Relaxed structures from a DFT study of these cases:
- a 2-atom Rh cluster on Pt(111)
- a single Rh adatom on Pt(111)
- a 3-atom Rh cluster on Pt(111)
- a 4-atom Rh cluster on Pt(111)
- a 5-atom Rh cluster on Pt(111)
- a 6-atom Rh cluster on Pt(111)

They can include metastable forms and reference structures, such as a clean host or a free molecule. Learned potentials proposed many of the starting structures, and made any amorphous part.

A slab (Pt64Rh, net moment 6.1 μB), relaxed in r2SCAN+rVV10 with the first 32 atoms held:
65
Lattice="11.1036 0 0 5.5518 9.616 0 0 0 25.3" pbc="T T F"
Pt 1.388 0.801 2
Pt 4.164 0.801 2
Pt 6.94 0.801 2
Pt 9.716 0.801 2
Pt 2.776 3.205 2
Pt 5.552 3.205 2
Pt 8.328 3.205 2
Pt 11.104 3.205 2
Pt 4.164 5.609 2
Pt 6.94 5.609 2
Pt 9.716 5.609 2
Pt 12.492 5.609 2
Pt 5.552 8.013 2
Pt 8.328 8.013 2
Pt 11.104 8.013 2
Pt 13.879 8.013 2
Pt 2.776 1.603 4.266
Pt 5.552 1.603 4.266
Pt 8.328 1.603 4.266
Pt 11.104 1.603 4.266
Pt 4.164 4.007 4.266
Pt 6.94 4.007 4.266
Pt 9.716 4.007 4.266
Pt 12.492 4.007 4.266
Pt 5.552 6.411 4.266
Pt 8.328 6.411 4.266
Pt 11.104 6.411 4.266
Pt 13.879 6.411 4.266
Pt 6.94 8.815 4.266
Pt 9.716 8.815 4.266
Pt 12.492 8.815 4.266
Pt 15.267 8.815 4.266
Pt 2.779 0.002 6.509
Pt 5.556 0.004 6.503
Pt 8.334 0.003 6.508
Pt 1.391 2.409 6.497
Pt 4.169 2.41 6.508
Pt 6.945 2.41 6.508
Pt 9.724 2.41 6.495
Pt 2.796 4.82 6.521
Pt 5.556 4.822 6.538
Pt 8.317 4.821 6.521
Pt 11.109 4.809 6.497
Pt 4.177 7.21 6.538
Pt 6.934 7.209 6.543
Pt 9.718 7.215 6.509
Pt 12.498 7.215 6.508
Pt 5.557 9.601 6.52
Pt 1.415 0.845 8.793
Pt 4.182 0.802 8.795
Pt 6.938 0.802 8.794
Pt 9.706 0.847 8.791
Pt 2.761 3.177 8.793
Pt 5.559 3.206 8.788
Pt 8.362 3.176 8.791
Pt 11.113 3.212 8.804
Pt 4.053 5.546 8.827
Pt 7.071 5.537 8.83
Pt 9.766 5.613 8.793
Pt 12.458 5.613 8.793
Pt 8.339 8.021 8.788
Pt 11.112 8.031 8.795
Pt 13.883 8.021 8.788
Pt 5.553 8.165 8.83
Rh 5.574 6.425 10.604

A slab (Pt64Rh, net moment 1.5 μB), relaxed in RPBE with the first 32 atoms held:
65
Lattice="11.2939 0 0 5.6469 9.7808 0 0 0 25.7336" pbc="T T F"
Pt 1.412 0.815 2.034
Pt 4.235 0.815 2.034
Pt 7.059 0.815 2.034
Pt 9.883 0.815 2.034
Pt 2.824 3.26 2.034
Pt 5.647 3.26 2.034
Pt 8.471 3.26 2.034
Pt 11.294 3.26 2.034
Pt 4.235 5.705 2.034
Pt 7.059 5.705 2.034
Pt 9.883 5.705 2.034
Pt 12.706 5.705 2.034
Pt 5.647 8.15 2.034
Pt 8.471 8.15 2.034
Pt 11.294 8.15 2.034
Pt 14.117 8.15 2.034
Pt 2.824 1.631 4.339
Pt 5.647 1.631 4.339
Pt 8.471 1.631 4.339
Pt 11.294 1.631 4.339
Pt 4.235 4.076 4.339
Pt 7.059 4.076 4.339
Pt 9.883 4.076 4.339
Pt 12.706 4.076 4.339
Pt 5.647 6.521 4.339
Pt 8.471 6.521 4.339
Pt 11.294 6.521 4.339
Pt 14.117 6.521 4.339
Pt 7.059 8.966 4.339
Pt 9.883 8.966 4.339
Pt 12.706 8.966 4.339
Pt 15.529 8.966 4.339
Pt 5.644 -0.001 6.611
Pt 4.233 2.447 6.616
Pt 7.054 2.447 6.616
Pt 9.882 2.446 6.601
Pt 12.699 2.446 6.601
Pt 2.839 4.9 6.631
Pt 8.447 4.9 6.632
Pt 11.29 4.886 6.601
Pt 9.876 7.334 6.616
Pt 12.705 7.334 6.616
Pt 5.643 9.756 6.632
Pt 8.465 9.777 6.616
Pt 14.116 9.777 6.616
Pt 5.644 4.903 6.654
Pt 4.244 7.328 6.654
Pt 7.045 7.328 6.653
Pt 4.242 0.805 8.937
Pt 7.041 0.806 8.938
Pt 1.429 0.857 8.935
Pt 9.854 0.856 8.935
Pt 2.792 3.216 8.935
Pt 8.491 3.217 8.935
Pt 5.643 3.262 8.931
Pt 11.288 3.258 8.943
Pt 9.926 5.701 8.935
Pt 12.651 5.702 8.935
Pt 8.462 8.147 8.932
Pt 14.116 8.148 8.931
Pt 11.288 8.163 8.938
Pt 4.085 5.62 8.987
Pt 7.197 5.625 8.99
Pt 5.646 8.312 8.991
Rh 5.633 6.513 10.754

A slab (Pt64Rh, net moment 0.9 μB), relaxed in PBEsol with the first 32 atoms held:
65
Lattice="11.0829 0 0 5.5415 9.5981 0 0 0 25.2529" pbc="T T F"
Pt 1.386 0.799 1.996
Pt 4.156 0.799 1.996
Pt 6.927 0.799 1.996
Pt 9.698 0.799 1.996
Pt 2.771 3.199 1.996
Pt 5.542 3.199 1.996
Pt 8.312 3.199 1.996
Pt 11.083 3.199 1.996
Pt 4.156 5.599 1.996
Pt 6.927 5.599 1.996
Pt 9.698 5.599 1.996
Pt 12.469 5.599 1.996
Pt 5.542 7.998 1.996
Pt 8.312 7.998 1.996
Pt 11.083 7.998 1.996
Pt 13.853 7.998 1.996
Pt 2.771 1.6 4.258
Pt 5.542 1.6 4.258
Pt 8.312 1.6 4.258
Pt 11.083 1.6 4.258
Pt 4.156 4 4.258
Pt 6.927 4 4.258
Pt 9.698 4 4.258
Pt 12.469 4 4.258
Pt 5.542 6.399 4.258
Pt 8.312 6.399 4.258
Pt 11.083 6.399 4.258
Pt 13.853 6.399 4.258
Pt 6.927 8.799 4.258
Pt 9.698 8.799 4.258
Pt 12.469 8.799 4.258
Pt 15.239 8.799 4.258
Pt 2.77 -0.001 6.495
Pt 5.542 0.001 6.49
Pt 8.314 0 6.496
Pt 4.158 2.402 6.495
Pt 6.927 2.402 6.495
Pt 9.702 2.402 6.482
Pt 12.466 2.402 6.482
Pt 2.786 4.808 6.506
Pt 5.542 4.809 6.526
Pt 8.298 4.808 6.505
Pt 11.084 4.797 6.482
Pt 4.165 7.195 6.526
Pt 6.919 7.195 6.528
Pt 9.696 7.2 6.495
Pt 12.47 7.2 6.495
Pt 5.542 9.582 6.505
Pt 1.406 0.839 8.765
Pt 4.168 0.796 8.768
Pt 6.919 0.796 8.768
Pt 9.681 0.839 8.765
Pt 2.751 3.167 8.765
Pt 5.543 3.201 8.766
Pt 8.338 3.167 8.765
Pt 11.086 3.202 8.773
Pt 4.037 5.531 8.806
Pt 7.053 5.528 8.808
Pt 9.741 5.599 8.765
Pt 12.43 5.599 8.765
Pt 8.313 8 8.766
Pt 11.085 8.012 8.768
Pt 13.855 8.001 8.766
Pt 5.542 8.144 8.808
Rh 5.545 6.402 10.56

A slab (Pt64Rh2, net moment 5.6 μB), relaxed in r2SCAN+rVV10 with the first 32 atoms held:
66
Lattice="11.1036 0 0 5.5518 9.616 0 0 0 25.3" pbc="T T F"
Pt 1.388 0.801 2
Pt 4.164 0.801 2
Pt 6.94 0.801 2
Pt 9.716 0.801 2
Pt 2.776 3.205 2
Pt 5.552 3.205 2
Pt 8.328 3.205 2
Pt 11.104 3.205 2
Pt 4.164 5.609 2
Pt 6.94 5.609 2
Pt 9.716 5.609 2
Pt 12.492 5.609 2
Pt 5.552 8.013 2
Pt 8.328 8.013 2
Pt 11.104 8.013 2
Pt 13.879 8.013 2
Pt 2.776 1.603 4.266
Pt 5.552 1.603 4.266
Pt 8.328 1.603 4.266
Pt 11.104 1.603 4.266
Pt 4.164 4.007 4.266
Pt 6.94 4.007 4.266
Pt 9.716 4.007 4.266
Pt 12.492 4.007 4.266
Pt 5.552 6.411 4.266
Pt 8.328 6.411 4.266
Pt 11.104 6.411 4.266
Pt 13.879 6.411 4.266
Pt 6.94 8.815 4.266
Pt 9.716 8.815 4.266
Pt 12.492 8.815 4.266
Pt 15.267 8.815 4.266
Pt 5.568 0.006 6.526
Pt 8.323 0.015 6.534
Pt 11.09 0.013 6.524
Pt 4.153 2.399 6.497
Pt 6.934 2.408 6.517
Pt 9.709 2.411 6.539
Pt 12.476 2.414 6.525
Pt 5.542 4.817 6.51
Pt 8.323 4.815 6.517
Pt 11.091 4.809 6.534
Pt 13.871 4.812 6.51
Pt 6.942 7.228 6.497
Pt 9.721 7.199 6.526
Pt 12.491 7.215 6.515
Pt 15.261 7.222 6.509
Pt 8.336 9.614 6.495
Pt 8.185 3.29 8.731
Pt 1.445 0.773 8.795
Pt 4.153 0.797 8.809
Pt 9.818 0.751 8.815
Pt 11.2 3.149 8.817
Pt 2.801 3.215 8.802
Pt 5.483 3.217 8.789
Pt 4.137 5.629 8.801
Pt 12.486 5.614 8.805
Pt 6.899 5.668 8.789
Pt 5.561 7.992 8.8
Pt 8.329 8.03 8.808
Pt 11.101 8.017 8.81
Pt 13.875 8.023 8.805
Pt 6.877 0.779 8.856
Pt 9.707 5.676 8.857
Rh 8.502 1.706 10.731
Rh 9.712 3.806 10.734

A slab (Pt64Rh2, net moment 3 μB), relaxed in RPBE with the first 32 atoms held:
66
Lattice="11.2939 0 0 5.6469 9.7808 0 0 0 25.7336" pbc="T T F"
Pt 1.412 0.815 2.034
Pt 4.235 0.815 2.034
Pt 7.059 0.815 2.034
Pt 9.883 0.815 2.034
Pt 2.824 3.26 2.034
Pt 5.647 3.26 2.034
Pt 8.471 3.26 2.034
Pt 11.294 3.26 2.034
Pt 4.235 5.705 2.034
Pt 7.059 5.705 2.034
Pt 9.883 5.705 2.034
Pt 12.706 5.705 2.034
Pt 5.647 8.15 2.034
Pt 8.471 8.15 2.034
Pt 11.294 8.15 2.034
Pt 14.117 8.15 2.034
Pt 2.824 1.631 4.339
Pt 5.647 1.631 4.339
Pt 8.471 1.631 4.339
Pt 11.294 1.631 4.339
Pt 4.235 4.076 4.339
Pt 7.059 4.076 4.339
Pt 9.883 4.076 4.339
Pt 12.706 4.076 4.339
Pt 5.647 6.521 4.339
Pt 8.471 6.521 4.339
Pt 11.294 6.521 4.339
Pt 14.117 6.521 4.339
Pt 7.059 8.966 4.339
Pt 9.883 8.966 4.339
Pt 12.706 8.966 4.339
Pt 15.529 8.966 4.339
Pt 5.664 0.007 6.632
Pt 8.464 0.018 6.644
Pt 11.273 0.015 6.633
Pt 4.223 2.438 6.6
Pt 7.055 2.452 6.633
Pt 12.682 2.455 6.633
Pt 5.633 4.899 6.613
Pt 8.464 4.89 6.633
Pt 11.275 4.887 6.644
Pt 14.103 4.894 6.615
Pt 7.058 7.35 6.6
Pt 9.885 7.317 6.632
Pt 12.702 7.338 6.621
Pt 15.519 7.346 6.615
Pt 8.478 9.776 6.599
Pt 9.87 2.452 6.659
Pt 1.479 0.776 8.935
Pt 4.221 0.809 8.949
Pt 2.849 3.267 8.94
Pt 5.562 3.275 8.928
Pt 8.303 3.358 8.894
Pt 4.198 5.726 8.943
Pt 12.691 5.707 8.945
Pt 7.003 5.772 8.927
Pt 5.653 8.124 8.94
Pt 8.468 8.166 8.95
Pt 11.288 8.155 8.95
Pt 14.109 8.161 8.945
Pt 6.983 0.787 9.009
Pt 10.002 0.754 8.97
Pt 11.406 3.186 8.97
Pt 9.868 5.786 9.009
Rh 8.649 1.73 10.882
Rh 9.887 3.87 10.882

A slab (Pt64Rh2, net moment 2.2 μB), relaxed in PBEsol with the first 32 atoms held:
66
Lattice="11.0829 0 0 5.5415 9.5981 0 0 0 25.2529" pbc="T T F"
Pt 1.386 0.799 1.996
Pt 4.156 0.799 1.996
Pt 6.927 0.799 1.996
Pt 9.698 0.799 1.996
Pt 2.771 3.199 1.996
Pt 5.542 3.199 1.996
Pt 8.312 3.199 1.996
Pt 11.083 3.199 1.996
Pt 4.156 5.599 1.996
Pt 6.927 5.599 1.996
Pt 9.698 5.599 1.996
Pt 12.469 5.599 1.996
Pt 5.542 7.998 1.996
Pt 8.312 7.998 1.996
Pt 11.083 7.998 1.996
Pt 13.853 7.998 1.996
Pt 2.771 1.6 4.258
Pt 5.542 1.6 4.258
Pt 8.312 1.6 4.258
Pt 11.083 1.6 4.258
Pt 4.156 4 4.258
Pt 6.927 4 4.258
Pt 9.698 4 4.258
Pt 12.469 4 4.258
Pt 5.542 6.399 4.258
Pt 8.312 6.399 4.258
Pt 11.083 6.399 4.258
Pt 13.853 6.399 4.258
Pt 6.927 8.799 4.258
Pt 9.698 8.799 4.258
Pt 12.469 8.799 4.258
Pt 15.239 8.799 4.258
Pt 5.555 0.004 6.509
Pt 8.306 0.013 6.52
Pt 11.068 0.011 6.507
Pt 4.146 2.395 6.482
Pt 6.92 2.402 6.505
Pt 9.69 2.405 6.528
Pt 12.453 2.408 6.508
Pt 5.53 4.807 6.495
Pt 8.307 4.805 6.505
Pt 11.069 4.8 6.52
Pt 13.843 4.803 6.495
Pt 6.927 7.211 6.482
Pt 9.701 7.186 6.509
Pt 12.467 7.2 6.502
Pt 15.231 7.207 6.495
Pt 8.32 9.594 6.48
Pt 8.168 3.284 8.709
Pt 9.802 0.747 8.791
Pt 1.443 0.769 8.764
Pt 4.143 0.796 8.778
Pt 6.859 0.775 8.836
Pt 11.182 3.139 8.791
Pt 2.795 3.207 8.77
Pt 5.471 3.212 8.763
Pt 4.128 5.617 8.774
Pt 12.461 5.602 8.78
Pt 6.882 5.656 8.762
Pt 9.687 5.672 8.836
Pt 5.549 7.976 8.77
Pt 8.311 8.014 8.778
Pt 11.08 8.002 8.78
Pt 13.849 8.007 8.78
Rh 8.482 1.706 10.669
Rh 9.691 3.8 10.671

A slab (Pt64Rh3, net moment 9.8 μB), relaxed in r2SCAN+rVV10 with the first 32 atoms held:
67
Lattice="11.1036 0 0 5.5518 9.616 0 0 0 25.3" pbc="T T F"
Pt 1.388 0.801 2
Pt 4.164 0.801 2
Pt 6.94 0.801 2
Pt 9.716 0.801 2
Pt 2.776 3.205 2
Pt 5.552 3.205 2
Pt 8.328 3.205 2
Pt 11.104 3.205 2
Pt 4.164 5.609 2
Pt 6.94 5.609 2
Pt 9.716 5.609 2
Pt 12.492 5.609 2
Pt 5.552 8.013 2
Pt 8.328 8.013 2
Pt 11.104 8.013 2
Pt 13.879 8.013 2
Pt 2.776 1.603 4.266
Pt 5.552 1.603 4.266
Pt 8.328 1.603 4.266
Pt 11.104 1.603 4.266
Pt 4.164 4.007 4.266
Pt 6.94 4.007 4.266
Pt 9.716 4.007 4.266
Pt 12.492 4.007 4.266
Pt 5.552 6.411 4.266
Pt 8.328 6.411 4.266
Pt 11.104 6.411 4.266
Pt 13.879 6.411 4.266
Pt 6.94 8.815 4.266
Pt 9.716 8.815 4.266
Pt 12.492 8.815 4.266
Pt 15.267 8.815 4.266
Pt 2.78 0.003 6.512
Pt 5.556 0.002 6.512
Pt 4.168 2.407 6.512
Pt 6.949 2.41 6.503
Pt 9.719 2.396 6.52
Pt 12.489 2.41 6.503
Pt 2.781 4.816 6.528
Pt 5.553 4.816 6.528
Pt 8.323 4.816 6.52
Pt 11.115 4.815 6.52
Pt 4.168 7.215 6.54
Pt 6.939 7.215 6.528
Pt 9.719 7.207 6.503
Pt 12.5 7.214 6.528
Pt 5.553 9.614 6.528
Pt 13.886 9.614 6.528
Pt 1.42 0.842 8.807
Pt 4.171 0.806 8.81
Pt 6.921 0.842 8.805
Pt 2.763 3.17 8.806
Pt 5.577 3.17 8.805
Pt 8.342 3.214 8.817
Pt 11.102 3.214 8.818
Pt 4.17 5.492 8.77
Pt 9.722 5.605 8.818
Pt 8.378 8.021 8.807
Pt 11.066 8.021 8.806
Pt 5.665 8.079 8.773
Pt 13.781 8.078 8.77
Pt 9.722 0.883 8.856
Pt 7.013 5.575 8.856
Pt 12.43 5.575 8.856
Rh 5.455 6.473 10.785
Rh 13.987 6.473 10.784
Rh 15.272 8.7 10.785

A slab (Pt64Rh3, net moment 13.7 μB), relaxed in r2SCAN+rVV10 with the first 32 atoms held:
67
Lattice="11.1036 0 0 5.5518 9.616 0 0 0 25.3" pbc="T T F"
Pt 1.388 0.801 2
Pt 4.164 0.801 2
Pt 6.94 0.801 2
Pt 9.716 0.801 2
Pt 2.776 3.205 2
Pt 5.552 3.205 2
Pt 8.328 3.205 2
Pt 11.104 3.205 2
Pt 4.164 5.609 2
Pt 6.94 5.609 2
Pt 9.716 5.609 2
Pt 12.492 5.609 2
Pt 5.552 8.013 2
Pt 8.328 8.013 2
Pt 11.104 8.013 2
Pt 13.879 8.013 2
Pt 2.776 1.603 4.266
Pt 5.552 1.603 4.266
Pt 8.328 1.603 4.266
Pt 11.104 1.603 4.266
Pt 4.164 4.007 4.266
Pt 6.94 4.007 4.266
Pt 9.716 4.007 4.266
Pt 12.492 4.007 4.266
Pt 5.552 6.411 4.266
Pt 8.328 6.411 4.266
Pt 11.104 6.411 4.266
Pt 13.879 6.411 4.266
Pt 6.94 8.815 4.266
Pt 9.716 8.815 4.266
Pt 12.492 8.815 4.266
Pt 15.267 8.815 4.266
Pt 2.777 0.006 6.523
Pt 5.548 0.003 6.534
Pt 8.334 0.003 6.535
Pt 11.104 0.006 6.523
Pt 1.389 2.404 6.513
Pt 4.16 2.401 6.523
Pt 6.941 2.407 6.51
Pt 9.721 2.401 6.523
Pt 5.552 4.808 6.498
Pt 8.329 4.808 6.499
Pt 11.11 4.806 6.523
Pt 13.875 4.806 6.523
Pt 4.167 7.211 6.511
Pt 6.941 7.213 6.499
Pt 9.715 7.211 6.51
Pt 12.493 7.206 6.535
Pt 1.391 0.807 8.82
Pt 6.942 0.923 8.77
Pt 2.773 3.202 8.82
Pt 5.537 3.246 8.804
Pt 8.348 3.245 8.805
Pt 11.112 3.202 8.82
Pt 4.191 5.574 8.805
Pt 6.942 5.609 8.802
Pt 9.692 5.573 8.805
Pt 5.596 8.009 8.805
Pt 8.286 8.008 8.805
Pt 11 7.952 8.77
Pt 13.985 7.953 8.772
Pt 4.112 0.832 8.855
Pt 9.772 0.832 8.858
Pt 12.494 5.546 8.858
Rh 12.489 7.34 10.811
Rh 11.21 9.556 10.806
Rh 13.769 9.556 10.811

A slab (Pt64Rh3, net moment 12.5 μB), relaxed in r2SCAN+rVV10 with the first 32 atoms held:
67
Lattice="11.1036 0 0 5.5518 9.616 0 0 0 25.3" pbc="T T F"
Pt 1.388 0.801 2
Pt 4.164 0.801 2
Pt 6.94 0.801 2
Pt 9.716 0.801 2
Pt 2.776 3.205 2
Pt 5.552 3.205 2
Pt 8.328 3.205 2
Pt 11.104 3.205 2
Pt 4.164 5.609 2
Pt 6.94 5.609 2
Pt 9.716 5.609 2
Pt 12.492 5.609 2
Pt 5.552 8.013 2
Pt 8.328 8.013 2
Pt 11.104 8.013 2
Pt 13.879 8.013 2
Pt 2.776 1.603 4.266
Pt 5.552 1.603 4.266
Pt 8.328 1.603 4.266
Pt 11.104 1.603 4.266
Pt 4.164 4.007 4.266
Pt 6.94 4.007 4.266
Pt 9.716 4.007 4.266
Pt 12.492 4.007 4.266
Pt 5.552 6.411 4.266
Pt 8.328 6.411 4.266
Pt 11.104 6.411 4.266
Pt 13.879 6.411 4.266
Pt 6.94 8.815 4.266
Pt 9.716 8.815 4.266
Pt 12.492 8.815 4.266
Pt 15.267 8.815 4.266
Pt 2.76 0.002 6.506
Pt 5.537 0.008 6.513
Pt 8.323 0.002 6.541
Pt 11.095 0.003 6.521
Pt 4.154 2.416 6.506
Pt 6.932 2.404 6.515
Pt 9.715 2.397 6.527
Pt 12.487 2.406 6.513
Pt 5.558 4.81 6.496
Pt 8.337 4.802 6.507
Pt 11.109 4.811 6.527
Pt 13.871 4.813 6.521
Pt 4.165 7.211 6.505
Pt 6.941 7.204 6.496
Pt 9.711 7.217 6.515
Pt 12.486 7.214 6.541
Pt 1.387 0.811 8.814
Pt 4.096 0.837 8.802
Pt 9.772 0.833 8.848
Pt 6.827 0.873 8.786
Pt 2.764 3.195 8.814
Pt 5.527 3.239 8.8
Pt 8.322 3.209 8.806
Pt 11.091 3.209 8.816
Pt 12.49 5.539 8.849
Pt 4.195 5.565 8.796
Pt 6.949 5.601 8.798
Pt 9.707 5.608 8.807
Pt 13.999 7.94 8.769
Pt 5.602 8.003 8.796
Pt 8.283 8.012 8.8
Pt 10.982 8.07 8.786
Rh 8.161 0.031 10.718
Rh 12.376 7.336 10.718
Rh 12.778 8.648 12.707

A slab (Pt64Rh3, net moment 4.6 μB), relaxed in RPBE with the first 32 atoms held:
67
Lattice="11.2939 0 0 5.6469 9.7808 0 0 0 25.7336" pbc="T T F"
Pt 1.412 0.815 2.034
Pt 4.235 0.815 2.034
Pt 7.059 0.815 2.034
Pt 9.883 0.815 2.034
Pt 2.824 3.26 2.034
Pt 5.647 3.26 2.034
Pt 8.471 3.26 2.034
Pt 11.294 3.26 2.034
Pt 4.235 5.705 2.034
Pt 7.059 5.705 2.034
Pt 9.883 5.705 2.034
Pt 12.706 5.705 2.034
Pt 5.647 8.15 2.034
Pt 8.471 8.15 2.034
Pt 11.294 8.15 2.034
Pt 14.117 8.15 2.034
Pt 2.824 1.631 4.339
Pt 5.647 1.631 4.339
Pt 8.471 1.631 4.339
Pt 11.294 1.631 4.339
Pt 4.235 4.076 4.339
Pt 7.059 4.076 4.339
Pt 9.883 4.076 4.339
Pt 12.706 4.076 4.339
Pt 5.647 6.521 4.339
Pt 8.471 6.521 4.339
Pt 11.294 6.521 4.339
Pt 14.117 6.521 4.339
Pt 7.059 8.966 4.339
Pt 9.883 8.966 4.339
Pt 12.706 8.966 4.339
Pt 15.529 8.966 4.339
Pt 2.824 0.001 6.616
Pt 5.649 0.001 6.616
Pt 4.236 2.447 6.616
Pt 9.884 2.435 6.627
Pt 7.067 2.45 6.605
Pt 12.7 2.45 6.606
Pt 2.829 4.899 6.638
Pt 5.644 4.899 6.638
Pt 8.462 4.897 6.627
Pt 11.305 4.897 6.627
Pt 4.237 7.337 6.65
Pt 7.051 7.337 6.639
Pt 9.883 7.329 6.606
Pt 12.715 7.337 6.639
Pt 5.644 9.775 6.639
Pt 14.123 9.775 6.638
Pt 4.238 0.818 8.949
Pt 1.444 0.859 8.942
Pt 7.032 0.859 8.942
Pt 2.805 3.216 8.942
Pt 5.671 3.216 8.942
Pt 4.237 5.571 8.916
Pt 5.768 8.221 8.916
Pt 8.524 8.158 8.942
Pt 11.245 8.158 8.942
Pt 14.002 8.221 8.916
Pt 9.885 0.902 9.01
Pt 8.481 3.267 8.958
Pt 11.289 3.267 8.958
Pt 7.135 5.665 9.01
Pt 9.884 5.699 8.958
Pt 12.634 5.665 9.01
Rh 5.535 6.588 10.948
Rh 14.232 6.588 10.948
Rh 15.531 8.836 10.948

A slab (Pt64Rh3, net moment 3.4 μB), relaxed in PBEsol with the first 32 atoms held:
67
Lattice="11.0829 0 0 5.5415 9.5981 0 0 0 25.2529" pbc="T T F"
Pt 1.386 0.799 1.996
Pt 4.156 0.799 1.996
Pt 6.927 0.799 1.996
Pt 9.698 0.799 1.996
Pt 2.771 3.199 1.996
Pt 5.542 3.199 1.996
Pt 8.312 3.199 1.996
Pt 11.083 3.199 1.996
Pt 4.156 5.599 1.996
Pt 6.927 5.599 1.996
Pt 9.698 5.599 1.996
Pt 12.469 5.599 1.996
Pt 5.542 7.998 1.996
Pt 8.312 7.998 1.996
Pt 11.083 7.998 1.996
Pt 13.853 7.998 1.996
Pt 2.771 1.6 4.258
Pt 5.542 1.6 4.258
Pt 8.312 1.6 4.258
Pt 11.083 1.6 4.258
Pt 4.156 4 4.258
Pt 6.927 4 4.258
Pt 9.698 4 4.258
Pt 12.469 4 4.258
Pt 5.542 6.399 4.258
Pt 8.312 6.399 4.258
Pt 11.083 6.399 4.258
Pt 13.853 6.399 4.258
Pt 6.927 8.799 4.258
Pt 9.698 8.799 4.258
Pt 12.469 8.799 4.258
Pt 15.239 8.799 4.258
Pt 2.772 0.001 6.497
Pt 5.542 0.001 6.497
Pt 8.316 0 6.513
Pt 11.081 0 6.513
Pt 4.157 2.401 6.497
Pt 6.933 2.404 6.488
Pt 9.699 2.393 6.505
Pt 12.464 2.404 6.488
Pt 5.543 4.804 6.513
Pt 8.307 4.804 6.505
Pt 11.09 4.804 6.506
Pt 13.854 4.803 6.513
Pt 4.157 7.2 6.523
Pt 6.925 7.198 6.513
Pt 9.699 7.194 6.488
Pt 12.472 7.198 6.513
Pt 4.158 5.474 8.732
Pt 5.654 8.064 8.732
Pt 13.746 8.063 8.732
Pt 1.414 0.839 8.778
Pt 4.159 0.802 8.781
Pt 6.903 0.839 8.778
Pt 9.7 0.882 8.838
Pt 2.754 3.16 8.778
Pt 5.563 3.16 8.778
Pt 8.32 3.205 8.788
Pt 11.079 3.204 8.789
Pt 6.999 5.561 8.838
Pt 9.7 5.594 8.789
Pt 12.4 5.56 8.839
Pt 8.36 8.005 8.778
Pt 11.04 8.005 8.778
Rh 5.428 6.467 10.722
Rh 13.97 6.467 10.722
Rh 15.24 8.667 10.722

A slab (Pt64Rh3, net moment 2.8 μB), relaxed in RPBE with the first 32 atoms held:
67
Lattice="11.2939 0 0 5.6469 9.7808 0 0 0 25.7336" pbc="T T F"
Pt 1.412 0.815 2.034
Pt 4.235 0.815 2.034
Pt 7.059 0.815 2.034
Pt 9.883 0.815 2.034
Pt 2.824 3.26 2.034
Pt 5.647 3.26 2.034
Pt 8.471 3.26 2.034
Pt 11.294 3.26 2.034
Pt 4.235 5.705 2.034
Pt 7.059 5.705 2.034
Pt 9.883 5.705 2.034
Pt 12.706 5.705 2.034
Pt 5.647 8.15 2.034
Pt 8.471 8.15 2.034
Pt 11.294 8.15 2.034
Pt 14.117 8.15 2.034
Pt 2.824 1.631 4.339
Pt 5.647 1.631 4.339
Pt 8.471 1.631 4.339
Pt 11.294 1.631 4.339
Pt 4.235 4.076 4.339
Pt 7.059 4.076 4.339
Pt 9.883 4.076 4.339
Pt 12.706 4.076 4.339
Pt 5.647 6.521 4.339
Pt 8.471 6.521 4.339
Pt 11.294 6.521 4.339
Pt 14.117 6.521 4.339
Pt 7.059 8.966 4.339
Pt 9.883 8.966 4.339
Pt 12.706 8.966 4.339
Pt 15.529 8.966 4.339
Pt 2.803 0.006 6.613
Pt 5.63 0.011 6.629
Pt 11.28 0.011 6.63
Pt 7.046 2.445 6.628
Pt 9.878 2.444 6.636
Pt 4.221 2.461 6.613
Pt 12.696 2.452 6.619
Pt 5.653 4.895 6.6
Pt 8.476 4.888 6.612
Pt 11.294 4.897 6.636
Pt 14.101 4.898 6.631
Pt 7.058 7.329 6.6
Pt 9.877 7.348 6.628
Pt 15.525 7.339 6.608
Pt 8.462 0.008 6.653
Pt 12.696 7.34 6.653
Pt 4.159 0.861 8.943
Pt 6.936 0.917 8.948
Pt 5.608 3.308 8.946
Pt 4.261 5.663 8.925
Pt 7.057 5.708 8.942
Pt 14.245 8.079 8.894
Pt 5.698 8.152 8.925
Pt 8.41 8.163 8.946
Pt 11.145 8.208 8.947
Pt 1.4 0.838 8.957
Pt 9.916 0.866 9.01
Pt 2.799 3.261 8.957
Pt 8.454 3.285 8.951
Pt 11.275 3.273 8.962
Pt 9.854 5.71 8.951
Pt 12.68 5.653 9.01
Rh 12.615 7.506 10.876
Rh 13.926 9.775 10.877
Rh 13.323 8.609 12.877
